Relaxed structures from a DFT study of these cases:
- an O vacancy with added Cl near the interface of amorphous HfO2 on amorphous In2O3
- an O vacancy near the interface of amorphous HfO2 on amorphous In2O3

They can include metastable forms and reference structures, such as a clean host or a free molecule. Learned potentials proposed many of the starting structures, and made any amorphous part.

A periodic cell (ClHf40In52O157, charge +1), relaxed in r2SCAN:
250
Lattice="11 0 0 0 11 0 0 0 26.2338" pbc="T T T"
O 10.87 9.51 0.028
Hf 7.701 8.174 0.219
Hf 5.599 5.481 0.339
O 9.506 7.162 0.269
O 5.828 9.484 0.265
O 10.969 4.604 0.448
O 3.905 6.455 0.528
In 9.809 0.247 0.626
O 1.066 0.839 0.578
In 1.803 5.716 0.591
O 7.708 0.901 0.747
O 2.711 3.7 1
O 2.798 9.684 1.133
In 5.714 0.354 1.398
In 0.76 2.921 1.414
In 4.32 8.295 1.415
O 3.771 1.287 1.599
O 6.528 7.203 1.66
O 8.672 9.377 1.656
O 9.909 1.997 1.869
In 10.728 8.346 1.908
In 7.928 2.867 2.041
O 5.574 4.62 2.117
O 1.516 7.267 2.095
In 2.133 0.159 2.465
O 6.09 2.035 2.632
In 4.181 3.08 2.7
O 1.027 4.766 2.898
O 8.221 4.685 3.136
O 0.22 10.182 3.092
O 5.641 10.149 3.21
O 1.373 1.958 3.287
In 7.511 9.156 3.323
O 4.293 7.466 3.387
In 6.437 5.974 3.468
In 10.158 5.342 3.59
O 9.961 7.449 3.696
In 2.375 6.433 3.785
In 10.301 1.398 3.892
O 8.269 1.938 4.038
O 3.5 4.52 4.18
In 6.356 0.93 4.516
O 7.127 7.594 4.535
O 2.731 10.533 4.479
O 4.337 1.996 4.622
O 10.425 3.412 4.729
In 1.573 3.599 4.663
In 4.287 9.026 4.837
O 7.931 10.406 4.917
In 0.855 9.589 5.061
O 2.281 8.024 5.277
In 8.286 3.612 5.373
O 6.394 5.026 5.402
O 1.27 5.581 5.56
In 8.949 7.513 5.633
O 10.746 0.45 5.673
O 9.242 5.491 5.675
In 4.797 3.705 5.797
In 3.234 0.849 6.103
O 6.705 2.419 6.114
O 5.175 10.703 6.117
O 1.86 2.527 6.425
O 10.4 8.844 6.449
O 4.663 7.91 6.62
In 9.04 10.522 6.624
In 10.765 4.902 6.997
In 2.65 6.68 6.969
In 6.037 6.307 7.125
O 7.613 7.877 7.216
O 4.197 5.167 7.254
O 4.252 2.308 7.426
O 9.691 3.049 7.402
In 0.355 1.547 7.506
O 1.904 10.816 7.516
In 6.054 1.302 7.701
In 5.804 9.274 7.87
O 7.463 10.74 8.037
O 1.592 4.936 8.105
O 10.124 6.41 8.33
O 10.187 0.025 8.365
In 2.983 3.527 8.525
In 0.384 9.158 8.529
O 7.332 5.107 8.556
O 1.739 7.615 8.563
O 4.702 10.907 8.856
In 8.294 7.085 9.083
O 5.908 7.513 9.059
O 1.546 2.054 9.342
In 8.758 3.429 9.291
O 6.693 2.341 9.427
In 2.664 0.212 9.517
In 0.762 5.966 9.697
O 9.574 8.804 9.68
In 8.708 10.768 9.934
O 10.502 4.264 9.994
In 6.069 4.384 10.085
O 4.098 3.958 10.201
O 1.376 9.855 10.373
In 5.591 0.83 10.591
O 9.373 1.717 10.595
O 6.609 9.884 10.578
In 0.4 2.751 11.084
In 5.569 7.769 11.073
O 7.859 4.174 11.238
O 7.913 7.246 11.188
O 3.66 0.889 11.28
O 3.502 7.265 11.284
O 0.487 7.062 11.42
O 1.712 4.619 11.469
O 5.736 5.731 11.704
In 9.74 8.184 11.752
In 3.667 5.243 11.948
In 1.984 8.543 11.866
O 8.986 10.166 12.088
O 6.762 1.112 12.216
In 8.316 2.5 12.377
In 6.991 10.038 12.637
In 7.695 5.749 12.704
O 1.109 1.652 12.799
O 10.235 3.603 12.845
In 3.167 2.035 12.933
In 0.29 5.391 12.874
O 5.773 8.469 13.08
O 4.417 3.61 13.172
O 0.205 9.007 13.248
O 9.553 6.698 13.37
O 3.107 9.06 13.562
In 10.1 10.708 13.787
O 9.273 1.592 14.041
O 7.175 3.425 14.08
O 4.089 6.021 14.216
O 1.525 4.036 14.29
O 1.008 6.512 14.509
Hf 0.193 2.608 14.564
O 6.872 5.932 14.602
O 3.59 0.983 14.668
Hf 4.479 8.038 14.719
Cl 6.768 0.23 14.799
Hf 5.412 4.298 14.818
In 2.148 10.39 14.788
Hf 10.532 7.785 15.006
O 9.002 9.254 14.966
O 0.463 0.525 15.178
Hf 2.467 5.477 15.524
O 9.706 3.713 15.645
Hf 8.057 2.436 15.653
O 6.094 8.346 15.84
O 1.048 8.847 15.798
O 3.599 3.84 15.97
O 3.757 9.79 16.159
Hf 4.725 0.652 16.338
O 5.96 2.629 16.283
O 9.343 6.555 16.261
O 3.279 7.236 16.292
Hf 7.192 6.857 16.424
O 9.085 0.96 16.579
O 0.899 2.459 16.597
O 5.707 5.399 16.696
Hf 8.239 10.108 16.705
Hf 9.439 4.803 17.328
O 1.694 5.108 17.364
Hf 2.283 8.602 17.398
O 10.174 9.84 17.361
O 6.23 10.731 17.402
Hf 0.07 0.771 17.499
O 8.07 3.336 17.524
O 3.593 1.27 17.743
Hf 2.506 3.176 17.689
O 7.971 8.382 17.744
O 1.613 10.492 17.913
Hf 6.227 4.049 18.02
O 7.663 5.692 18.236
O 0.677 7.521 18.158
O 4.375 3.524 18.569
O 10.611 4.502 18.839
O 8.304 10.503 18.908
O 1.432 1.711 19.015
Hf 10.058 8.622 18.974
O 10.024 1.606 19.086
O 3.186 9.072 19.241
Hf 6.461 9.766 19.157
Hf 1.207 5.87 19.4
O 5.837 7.893 19.378
Hf 2.867 0.192 19.468
O 3.15 6.284 19.593
O 2.099 3.936 19.659
O 4.926 10.856 19.899
O 9.045 7.213 19.956
O 6.134 4.521 20.087
Hf 0.196 2.974 20.183
Hf 7.141 6.453 20.22
O 10.469 9.979 20.35
Hf 8.873 0.664 20.475
Hf 4.07 3.725 20.542
Hf 4.013 7.686 20.545
O 7.16 1.857 20.632
O 0.46 7.517 20.627
O 3.612 1.771 20.844
O 7.081 10.276 21.121
O 0.277 4.977 21.212
O 8.407 5.181 21.326
O 1.902 10.783 21.262
O 9.539 2.551 21.382
O 5.48 6.686 21.517
Hf 5.59 0.839 21.589
Hf 0.838 9.138 21.808
Hf 7.428 3.541 21.867
Hf 9.873 6.57 21.878
O 1.055 2.518 22.028
O 3.171 4.767 22
O 7.784 7.644 22.019
O 2.76 8.086 22.063
O 5.345 2.912 22.175
O 9.262 0.181 22.418
O 9.997 8.566 22.679
O 4.224 10.944 22.744
Hf 2.446 1.111 22.862
Hf 8.017 9.598 22.911
Hf 1.298 4.488 23.05
O 6.443 4.823 23.23
O 0.644 6.516 23.218
Hf 10.201 1.834 23.318
Hf 6.476 6.839 23.395
O 6.745 0.373 23.547
O 8.181 2.82 23.548
Hf 4.421 4.437 23.634
O 6.147 8.866 23.672
O 0.776 0.63 23.831
O 2.971 2.862 23.841
O 9.197 6.316 23.913
O 1.157 9.071 23.863
O 10.729 3.708 24.034
O 4.545 6.474 23.964
Hf 2.617 7.338 24.04
O 2.484 5.261 24.535
Hf 5.011 10.332 24.555
Hf 10.463 7.905 24.713
O 8.576 9.06 24.824
O 3.117 0.459 24.876
O 3.521 8.937 24.94
O 9.337 1.173 25.048
Hf 7.404 1.812 25.126
In 9.383 4.804 25.372
O 6.884 6.586 25.427
O 4.979 3.898 25.514
O 5.461 1.152 25.606
O 1.268 7.389 25.634
Hf 1.783 10.114 25.602
In 3.537 2.265 25.892
O 7.801 3.659 26.219

A periodic cell (ClHf40In52O157, charge +1), relaxed in r2SCAN:
250
Lattice="11 0 0 0 11 0 0 0 26.2338" pbc="T T T"
Hf 7.697 8.119 0.236
Hf 5.64 5.416 0.329
O 9.506 7.156 0.283
O 5.779 9.434 0.285
O 10.927 4.538 0.388
In 1.786 5.62 0.51
O 3.91 6.351 0.49
O 1.011 0.834 0.568
In 9.778 0.221 0.664
O 7.676 0.871 0.74
O 2.663 3.632 0.997
O 2.7 9.68 1.107
In 4.176 8.244 1.261
In 5.69 0.312 1.416
In 0.682 2.883 1.425
O 3.741 1.246 1.603
O 6.548 7.083 1.583
O 8.639 9.375 1.66
In 10.753 8.309 1.86
O 9.842 1.954 1.952
In 7.876 2.876 2.036
O 1.546 7.196 2.008
O 5.58 4.592 2.13
In 2.072 0.156 2.458
O 6.064 2.004 2.631
In 4.178 3.068 2.668
O 0.934 4.699 2.854
O 0.211 10.125 3.058
O 8.169 4.721 3.152
O 1.265 1.916 3.32
O 4.325 7.497 3.298
O 5.666 10.219 3.313
In 6.314 6.105 3.445
In 7.581 9.311 3.405
In 10.125 5.37 3.583
In 2.389 6.425 3.707
O 10.016 7.473 3.689
In 10.198 1.448 4.042
O 8.193 2.05 4.075
O 3.456 4.553 4.112
O 7.163 7.677 4.518
O 2.698 10.589 4.521
In 6.327 1.011 4.614
O 4.294 2.072 4.624
In 1.563 3.582 4.603
In 4.278 9.098 4.756
O 10.383 3.464 4.871
In 0.816 9.591 5.021
O 7.984 10.55 5.004
O 2.3 8.031 5.161
In 8.077 3.806 5.256
O 6.263 5.198 5.382
O 1.213 5.601 5.458
In 8.976 7.574 5.619
O 9.185 5.557 5.654
O 10.692 0.416 5.773
In 4.732 3.796 5.787
In 3.234 0.942 6.139
O 6.623 2.568 6.146
O 5.133 10.838 6.182
O 1.832 2.581 6.413
O 10.513 8.813 6.478
O 4.677 8.115 6.582
In 10.758 4.751 6.822
In 8.962 10.375 6.831
In 2.493 6.717 6.858
In 5.847 6.502 7.141
O 4.051 5.302 7.172
O 7.85 8.399 7.222
O 4.231 2.457 7.464
In 0.352 1.546 7.564
O 9.898 3.043 7.672
O 1.95 10.947 7.652
In 5.739 9.601 7.848
In 6.105 1.683 7.976
O 1.451 5.065 8.108
O 7.418 0.008 8.248
O 9.716 5.827 8.41
O 1.729 7.73 8.445
O 10.13 0.017 8.541
In 2.941 3.729 8.521
O 7.074 5.544 8.493
In 0.56 9.405 8.553
In 8.209 7.312 9.044
O 5.959 7.92 9.024
O 4.812 0.246 9.134
O 7.232 2.806 9.256
O 1.58 2.208 9.357
In 9.127 3.948 9.436
In 0.493 6.346 9.504
In 2.747 0.457 9.648
O 10.091 8.229 9.571
In 8.592 0.494 10.039
O 4.198 4.055 10.112
In 6.209 4.449 10.058
O 1.556 9.948 10.417
O 10.795 4.676 10.595
O 9.671 2.141 10.671
In 5.423 7.86 11.047
In 5.378 0.758 11.216
In 0.585 2.797 11.174
O 3.478 7.19 11.206
O 7.919 7.653 11.226
O 8.021 4.525 11.303
O 6.023 9.834 11.299
O 0.751 7.045 11.496
O 3.446 1.14 11.554
O 7.272 1.264 11.556
O 5.783 5.822 11.582
In 9.979 8.232 11.663
O 9.133 10.218 11.758
In 3.795 5.212 11.941
In 2.127 8.588 11.876
O 2.019 4.147 12.025
In 8.415 2.8 12.443
In 7.586 6.114 12.726
In 0.255 5.406 12.754
In 7.395 9.411 12.79
O 0.879 1.467 12.888
O 10.285 3.651 13.093
In 2.899 2.403 13.209
O 4.617 3.551 13.161
O 5.955 7.954 13.226
O 0.325 9.1 13.247
O 9.567 6.852 13.304
In 10.31 10.922 13.388
O 3.294 9.06 13.541
O 9.194 1.541 14.031
O 7.161 3.279 14.145
O 4.05 5.954 14.203
Cl 6.503 0.244 14.388
O 1.62 3.757 14.511
O 8.803 9.255 14.52
O 0.832 6.339 14.613
O 3.457 1.025 14.713
Hf 0.098 2.544 14.688
O 6.888 5.787 14.668
Hf 4.54 7.969 14.743
In 2.149 10.358 14.729
Hf 5.438 4.215 14.853
Hf 10.496 7.871 15.046
O 0.391 0.426 15.24
Hf 2.442 5.422 15.53
Hf 7.993 2.262 15.69
O 9.625 3.564 15.737
O 1.205 8.73 15.687
O 6.244 8.347 15.804
O 3.637 3.801 16.019
O 3.777 9.72 16.14
Hf 4.691 0.595 16.287
O 5.928 2.504 16.303
O 9.265 6.487 16.258
O 3.352 7.132 16.334
Hf 8.08 9.872 16.403
O 8.978 0.695 16.529
Hf 7.163 6.728 16.474
O 0.796 2.361 16.723
O 5.684 5.317 16.768
O 10.005 9.285 16.853
O 6.28 10.687 17.278
Hf 10.995 0.658 17.427
Hf 9.387 4.718 17.352
O 1.694 5.021 17.366
Hf 2.278 8.499 17.377
O 8.026 3.212 17.567
O 3.513 1.14 17.696
Hf 2.497 3.094 17.684
O 7.83 8.306 17.75
O 1.428 10.338 17.929
Hf 6.203 3.935 18.056
O 0.655 7.446 18.126
O 7.654 5.588 18.274
O 4.37 3.342 18.592
O 10.594 4.431 18.832
Hf 9.92 8.567 18.811
O 8.451 10.329 18.803
O 9.989 1.539 19.026
O 1.42 1.604 19.044
Hf 6.526 9.699 19.05
O 3.159 9.019 19.21
Hf 2.831 0.109 19.438
Hf 1.193 5.799 19.381
O 5.827 7.866 19.38
O 2.095 3.855 19.645
O 3.136 6.233 19.563
O 4.948 10.784 19.811
O 9.045 7.163 19.908
O 6.093 4.449 20.098
Hf 0.185 2.881 20.153
Hf 7.122 6.395 20.223
O 10.474 9.861 20.239
Hf 8.89 0.555 20.425
Hf 4.055 3.624 20.548
Hf 4.003 7.637 20.514
O 7.169 1.772 20.593
O 0.483 7.376 20.64
O 3.604 1.659 20.837
O 7.127 10.207 21.028
O 0.26 4.869 21.204
O 8.398 5.099 21.287
O 1.882 10.699 21.253
O 9.539 2.438 21.359
Hf 5.582 0.745 21.516
O 5.455 6.624 21.49
Hf 0.809 9.042 21.737
Hf 7.418 3.457 21.842
Hf 9.88 6.481 21.843
O 1.048 2.419 22.009
O 3.162 4.69 21.989
O 7.77 7.555 21.994
O 2.758 8.03 22.042
O 5.344 2.81 22.151
O 9.289 0.076 22.373
O 9.982 8.479 22.633
O 4.232 10.867 22.715
Hf 2.447 1.031 22.832
Hf 8.007 9.519 22.877
Hf 1.291 4.4 23.023
O 6.42 4.756 23.197
O 0.64 6.429 23.198
Hf 10.198 1.736 23.299
Hf 6.44 6.782 23.374
O 6.758 0.295 23.523
O 8.182 2.769 23.539
Hf 4.407 4.371 23.631
O 6.114 8.811 23.62
O 2.957 2.793 23.819
O 1.129 9.004 23.821
O 0.785 0.559 23.854
O 9.207 6.235 23.895
O 4.515 6.413 23.933
O 10.728 3.606 24.002
Hf 2.588 7.28 24.006
O 2.467 5.192 24.522
Hf 4.997 10.274 24.535
Hf 10.439 7.835 24.685
O 3.119 0.401 24.849
O 8.543 8.97 24.781
O 9.32 1.099 25.04
O 3.49 8.871 24.959
Hf 7.383 1.732 25.102
In 9.356 4.681 25.292
O 6.88 6.549 25.383
O 4.958 3.831 25.51
Hf 1.719 10.1 25.537
O 5.446 1.081 25.592
O 1.237 7.324 25.604
In 3.506 2.207 25.882
O 7.753 3.62 26.204
O 10.835 9.486 26.229

A periodic cell (ClHf40In52O157, charge +3), relaxed in r2SCAN:
250
Lattice="11 0 0 0 11 0 0 0 26.2338" pbc="T T T"
O 10.855 9.512 0.008
Hf 7.704 8.128 0.237
Hf 5.698 5.413 0.346
O 9.526 7.163 0.276
O 5.793 9.425 0.309
O 10.962 4.591 0.466
In 1.833 5.661 0.53
O 3.965 6.35 0.502
In 9.791 0.246 0.65
O 1.038 0.863 0.572
O 7.701 0.902 0.75
O 2.705 3.667 1.004
O 2.717 9.732 1.097
In 4.136 8.255 1.258
In 5.716 0.321 1.416
In 0.744 2.904 1.407
O 3.781 1.278 1.611
O 6.648 7.035 1.603
O 8.671 9.381 1.658
O 9.892 1.996 1.916
In 10.784 8.338 1.864
O 1.614 7.276 2.009
In 7.917 2.879 2.064
O 5.64 4.563 2.142
In 2.111 0.186 2.461
O 6.112 1.998 2.661
In 4.216 3.069 2.703
O 1.052 4.811 2.929
O 0.221 10.19 3.088
O 8.249 4.697 3.216
O 1.356 1.983 3.312
O 4.341 7.516 3.292
O 5.682 10.228 3.315
In 7.56 9.276 3.358
In 6.427 6.021 3.451
In 10.186 5.38 3.603
In 2.435 6.449 3.721
O 10.076 7.489 3.715
In 10.301 1.455 3.963
O 8.281 1.994 4.095
O 3.548 4.554 4.167
O 7.166 7.65 4.49
O 2.724 10.601 4.516
In 6.387 0.992 4.598
O 4.366 2.049 4.662
In 1.624 3.631 4.653
In 4.305 9.092 4.747
O 10.457 3.484 4.82
In 0.837 9.606 5.039
O 7.964 10.443 5.028
O 2.306 8.065 5.18
In 8.283 3.729 5.355
O 6.425 5.119 5.415
O 1.382 5.613 5.602
In 8.963 7.608 5.587
O 10.742 0.478 5.745
In 4.849 3.768 5.808
O 9.3 5.598 5.769
In 3.265 0.909 6.135
O 6.748 2.497 6.181
O 5.177 10.77 6.194
O 1.898 2.625 6.473
O 10.443 8.87 6.519
O 4.674 7.99 6.562
In 9.03 10.523 6.766
In 2.731 6.786 6.885
In 10.892 4.976 6.979
In 6.075 6.448 7.097
O 7.652 8.053 7.198
O 4.234 5.256 7.253
O 4.296 2.369 7.448
In 0.367 1.647 7.529
O 9.851 3.226 7.563
O 1.942 10.931 7.621
In 5.749 9.449 7.824
In 6.127 1.484 7.89
O 1.596 5.047 8.234
O 7.48 10.847 8.251
O 10.209 0.157 8.453
In 3.01 3.609 8.465
O 1.79 7.75 8.463
O 7.318 5.431 8.608
O 10.07 6.257 8.594
In 0.461 9.329 8.556
O 4.794 0.092 9.04
O 5.891 7.776 9.08
In 8.171 7.372 9.156
O 6.89 2.724 9.333
In 8.781 3.765 9.3
O 1.56 2.195 9.374
In 2.72 0.379 9.586
O 9.635 8.875 9.63
O 10.183 5.359 9.798
In 1.398 6.223 9.889
In 8.802 0.176 10.06
In 6.048 4.511 10.053
O 4.047 4.117 10.171
O 1.471 9.938 10.414
O 9.656 2.169 10.513
In 5.491 0.746 10.979
O 3.222 7.129 11.135
In 5.24 7.826 11.07
In 0.544 2.782 11.164
O 7.88 4.448 11.306
O 7.838 7.607 11.3
O 5.87 9.773 11.318
O 3.556 1.135 11.409
O 7.391 1.073 11.48
O 1.612 4.65 11.466
O 0.579 7.148 11.532
O 5.643 5.827 11.623
In 9.853 8.235 11.676
In 3.662 5.173 12.043
In 2.001 8.678 11.964
O 9.07 10.182 11.965
In 8.354 2.722 12.351
In 7.507 6.05 12.736
O 0.993 1.536 12.842
O 10.296 3.667 12.809
In 7.253 9.384 12.808
In 0.176 5.507 12.932
In 3.002 2.155 13.164
O 4.486 3.543 13.153
O 5.848 7.919 13.237
O 0.282 9.092 13.346
O 9.497 6.839 13.359
O 3.254 9.049 13.553
In 10.115 10.792 13.669
O 9.266 1.637 13.973
O 7.102 3.244 14.073
O 1.625 3.898 14.194
O 3.992 5.953 14.187
Cl 6.517 0.27 14.388
Hf 0.155 2.592 14.582
O 8.746 9.251 14.574
O 3.471 0.942 14.738
O 6.837 5.753 14.683
O 0.77 6.356 14.744
Hf 4.5 7.98 14.794
In 2.127 10.318 14.801
Hf 5.404 4.186 14.869
Hf 10.454 7.9 15.146
O 0.408 0.48 15.209
Hf 2.424 5.417 15.545
Hf 8.023 2.302 15.633
O 9.664 3.633 15.621
O 6.229 8.347 15.803
O 1.195 8.73 15.75
O 3.569 3.763 15.965
O 3.784 9.694 16.164
Hf 4.709 0.582 16.327
O 5.933 2.51 16.281
O 9.217 6.5 16.263
O 3.327 7.112 16.346
O 8.992 0.714 16.459
Hf 7.131 6.724 16.497
Hf 8.045 9.888 16.466
O 0.849 2.421 16.601
O 5.656 5.277 16.768
O 9.979 9.261 16.848
Hf 9.409 4.73 17.312
O 6.266 10.694 17.312
Hf 0.033 0.743 17.422
O 1.683 5.018 17.369
Hf 2.27 8.482 17.437
O 8.062 3.229 17.489
O 3.524 1.151 17.709
Hf 2.502 3.112 17.711
O 7.797 8.302 17.77
O 1.412 10.363 17.921
Hf 6.232 3.924 18.07
O 0.625 7.447 18.123
O 7.654 5.575 18.265
O 4.374 3.379 18.577
O 10.588 4.44 18.814
Hf 9.916 8.585 18.837
O 8.447 10.349 18.772
O 9.989 1.566 19.003
O 1.407 1.657 18.972
Hf 6.517 9.704 19.096
O 3.143 9.063 19.233
Hf 1.171 5.818 19.401
O 5.807 7.877 19.379
Hf 2.832 0.133 19.459
O 3.098 6.312 19.507
O 2.1 3.883 19.66
O 4.944 10.791 19.838
O 9.03 7.185 19.91
O 6.098 4.457 20.094
Hf 0.177 2.915 20.165
Hf 7.119 6.405 20.231
O 10.456 9.895 20.247
Hf 8.895 0.573 20.42
Hf 3.993 7.655 20.523
O 7.168 1.792 20.579
Hf 4.065 3.636 20.555
O 0.461 7.413 20.631
O 3.594 1.68 20.829
O 7.152 10.225 21.027
O 0.25 4.891 21.199
O 1.856 10.746 21.247
O 9.538 2.457 21.347
O 8.398 5.117 21.285
Hf 5.598 0.763 21.544
O 5.449 6.638 21.48
Hf 0.804 9.073 21.747
Hf 7.418 3.477 21.846
Hf 9.871 6.506 21.859
O 1.044 2.451 22.01
O 3.171 4.72 21.977
O 7.769 7.571 22
O 2.745 8.067 22.036
O 5.344 2.823 22.151
O 9.293 0.107 22.373
O 9.982 8.504 22.637
O 4.223 10.885 22.716
Hf 2.45 1.065 22.842
Hf 8.022 9.544 22.891
Hf 1.297 4.427 23.034
O 6.415 4.784 23.184
O 0.657 6.457 23.183
Hf 10.198 1.771 23.305
Hf 6.428 6.81 23.375
O 6.75 0.331 23.501
O 8.187 2.789 23.535
Hf 4.407 4.405 23.636
O 6.126 8.842 23.621
O 2.958 2.829 23.817
O 1.13 9.037 23.825
O 0.79 0.595 23.866
O 9.234 6.257 23.906
O 4.505 6.451 23.914
O 10.741 3.639 24.033
Hf 2.586 7.31 24.003
O 2.478 5.219 24.524
Hf 5.002 10.296 24.537
Hf 10.45 7.865 24.693
O 8.56 8.999 24.79
O 3.135 0.443 24.85
O 9.318 1.122 25.034
O 3.491 8.902 24.962
Hf 7.393 1.78 25.115
In 9.401 4.745 25.351
O 6.881 6.574 25.373
O 4.999 3.844 25.5
Hf 1.728 10.146 25.532
O 5.471 1.088 25.6
O 1.248 7.34 25.605
In 3.544 2.239 25.888
O 7.781 3.662 26.228

A periodic cell (ClHf40In52O157, net moment 1 μB), relaxed in r2SCAN:
250
Lattice="11 0 0 0 11 0 0 0 26.2338" pbc="T T T"
Hf 7.702 8.126 0.24
Hf 5.671 5.421 0.343
O 9.515 7.15 0.264
O 5.785 9.428 0.276
O 10.95 4.551 0.384
In 1.81 5.632 0.512
O 3.941 6.363 0.475
O 1.009 0.841 0.569
In 9.783 0.23 0.672
O 7.682 0.881 0.738
O 2.672 3.642 0.994
O 2.707 9.693 1.097
In 4.17 8.248 1.285
In 5.697 0.308 1.418
In 0.688 2.896 1.434
O 3.747 1.251 1.597
O 6.588 7.061 1.584
O 8.652 9.379 1.646
In 10.776 8.312 1.858
O 9.841 1.97 1.957
O 1.588 7.208 2.003
In 7.874 2.89 2.056
O 5.591 4.588 2.137
In 2.081 0.161 2.464
O 6.069 1.997 2.635
In 4.186 3.063 2.679
O 0.938 4.707 2.858
O 0.217 10.13 3.05
O 8.17 4.722 3.163
O 1.27 1.923 3.319
O 4.348 7.483 3.303
O 5.67 10.204 3.294
In 7.593 9.309 3.399
In 6.328 6.094 3.466
In 10.12 5.369 3.585
In 2.399 6.426 3.721
O 10.039 7.474 3.679
In 10.196 1.452 4.045
O 8.187 2.062 4.098
O 3.47 4.541 4.115
O 7.183 7.673 4.511
O 2.702 10.586 4.514
In 6.329 0.996 4.619
O 4.299 2.05 4.634
In 1.57 3.588 4.608
In 4.3 9.083 4.779
O 10.389 3.467 4.883
In 0.82 9.597 5.024
O 7.989 10.549 4.997
O 2.319 8.043 5.166
In 8.1 3.789 5.314
O 6.293 5.164 5.411
O 1.249 5.61 5.464
In 8.991 7.582 5.616
O 9.197 5.565 5.653
O 10.678 0.43 5.78
In 4.735 3.768 5.797
In 3.2 0.923 6.146
O 6.629 2.546 6.205
O 5.144 10.804 6.174
O 1.785 2.592 6.427
O 10.52 8.819 6.484
O 4.709 8.022 6.584
In 10.777 4.771 6.816
In 8.96 10.375 6.832
In 2.553 6.734 6.866
O 4.064 5.258 7.18
In 5.891 6.378 7.213
O 7.857 8.384 7.234
O 4.17 2.426 7.461
In 0.299 1.58 7.579
O 9.799 3.1 7.687
O 1.909 10.969 7.652
In 5.755 9.486 7.849
In 6.004 1.535 7.914
O 1.444 5.086 8.109
O 7.428 10.97 8.267
O 9.773 5.91 8.376
O 10.133 0.024 8.546
In 2.906 3.72 8.519
O 1.792 7.761 8.454
In 0.58 9.418 8.547
O 7.187 5.287 8.563
O 4.726 0.068 9.01
In 8.255 7.302 9.042
O 6.012 7.729 8.995
O 1.536 2.214 9.376
In 9.119 4.11 9.444
In 0.554 6.391 9.516
O 10.143 8.232 9.587
In 2.743 0.456 9.652
O 6.525 2.385 9.718
In 8.631 0.436 10.055
O 4.073 4.31 10.085
In 6.112 4.402 10.139
O 1.527 9.985 10.444
O 9.572 2.221 10.574
O 10.778 4.747 10.61
In 5.537 0.87 10.962
In 5.479 7.878 11.041
O 6.099 9.857 11.058
In 0.52 2.827 11.168
O 3.516 7.281 11.231
O 7.957 7.627 11.19
O 7.968 4.462 11.294
O 3.592 1.202 11.466
O 0.808 7.048 11.534
O 5.783 5.847 11.645
In 10.006 8.2 11.68
O 9.273 10.183 11.725
O 7.418 0.972 11.834
In 2.138 8.644 11.891
O 2.005 4.146 12.018
In 3.743 5.305 11.964
In 8.4 2.752 12.441
In 7.606 6.145 12.716
In 7.39 9.65 12.671
In 0.277 5.41 12.791
O 0.901 1.476 12.871
In 2.941 2.396 13.118
O 10.287 3.637 13.054
O 4.61 3.618 13.155
O 5.996 8.132 13.197
O 9.581 6.837 13.315
O 0.348 9.093 13.29
In 10.319 10.912 13.427
O 3.308 9.116 13.559
O 9.229 1.558 14.06
O 7.176 3.309 14.15
O 4.049 6.023 14.189
Cl 6.521 0.271 14.483
O 1.621 3.817 14.502
O 8.824 9.331 14.488
O 6.861 5.848 14.647
O 0.838 6.378 14.642
O 3.471 1.084 14.714
Hf 0.133 2.569 14.674
Hf 4.582 8.023 14.714
Hf 5.448 4.248 14.841
In 2.175 10.402 14.751
Hf 10.516 7.925 15.048
O 0.419 0.462 15.254
Hf 2.459 5.471 15.532
Hf 8.019 2.289 15.694
O 9.652 3.595 15.726
O 1.225 8.771 15.707
O 6.27 8.392 15.804
O 3.648 3.847 16.018
O 9.258 6.511 16.25
O 3.797 9.77 16.155
Hf 4.698 0.64 16.298
O 5.944 2.548 16.315
O 3.383 7.179 16.334
Hf 8.08 9.901 16.383
O 8.996 0.719 16.548
Hf 7.173 6.761 16.47
O 0.817 2.404 16.723
O 5.701 5.347 16.762
O 9.999 9.276 16.827
Hf 9.406 4.751 17.341
O 6.287 10.729 17.302
Hf 0.016 0.709 17.436
O 1.711 5.066 17.371
Hf 2.299 8.525 17.382
O 8.051 3.246 17.564
O 3.518 1.184 17.71
Hf 2.513 3.141 17.683
O 7.832 8.338 17.751
O 1.432 10.37 17.937
Hf 6.221 3.964 18.049
O 0.667 7.481 18.132
O 7.666 5.617 18.271
O 4.383 3.386 18.59
O 10.608 4.465 18.828
Hf 9.922 8.599 18.801
O 8.474 10.351 18.806
O 1.423 1.638 19.046
O 9.995 1.577 19.031
Hf 6.543 9.727 19.05
O 3.167 9.055 19.217
Hf 2.84 0.141 19.443
Hf 1.204 5.833 19.383
O 5.836 7.894 19.378
O 2.108 3.888 19.645
O 3.146 6.273 19.559
O 4.958 10.805 19.822
O 9.059 7.193 19.903
O 6.111 4.471 20.097
Hf 0.193 2.916 20.157
Hf 7.134 6.42 20.218
O 10.487 9.886 20.238
Hf 8.904 0.579 20.429
Hf 4.071 3.649 20.549
Hf 4.016 7.672 20.514
O 7.182 1.796 20.592
O 0.497 7.399 20.648
O 3.613 1.687 20.835
O 7.145 10.234 21.028
O 0.269 4.893 21.205
O 8.412 5.123 21.279
O 1.889 10.73 21.255
O 9.549 2.466 21.364
Hf 5.597 0.766 21.523
O 5.466 6.646 21.48
Hf 0.817 9.069 21.736
Hf 7.431 3.482 21.84
Hf 9.889 6.505 21.843
O 1.058 2.447 22.009
O 3.171 4.711 21.986
O 7.779 7.578 21.989
O 2.767 8.06 22.04
O 5.356 2.832 22.15
O 9.301 0.1 22.376
O 9.991 8.503 22.63
O 4.24 10.895 22.716
Hf 2.455 1.056 22.836
Hf 8.017 9.543 22.879
Hf 1.299 4.422 23.026
O 6.428 4.782 23.186
O 0.65 6.451 23.198
Hf 10.202 1.764 23.308
Hf 6.447 6.806 23.37
O 6.767 0.316 23.521
O 8.182 2.784 23.537
Hf 4.417 4.396 23.632
O 6.117 8.835 23.602
O 2.968 2.817 23.818
O 1.135 9.028 23.819
O 0.791 0.588 23.854
O 9.217 6.254 23.884
O 4.519 6.44 23.911
O 10.73 3.637 24.001
Hf 2.595 7.303 24.003
O 2.481 5.213 24.519
Hf 5.003 10.288 24.537
Hf 10.449 7.854 24.683
O 3.124 0.423 24.848
O 8.544 8.979 24.777
O 3.494 8.895 24.945
O 9.327 1.121 25.045
Hf 7.39 1.757 25.112
In 9.367 4.726 25.313
O 6.885 6.562 25.371
O 4.978 3.845 25.502
Hf 1.723 10.122 25.539
O 5.455 1.091 25.593
O 1.249 7.338 25.601
In 3.523 2.225 25.885
O 7.76 3.645 26.21
O 10.84 9.493 26.22
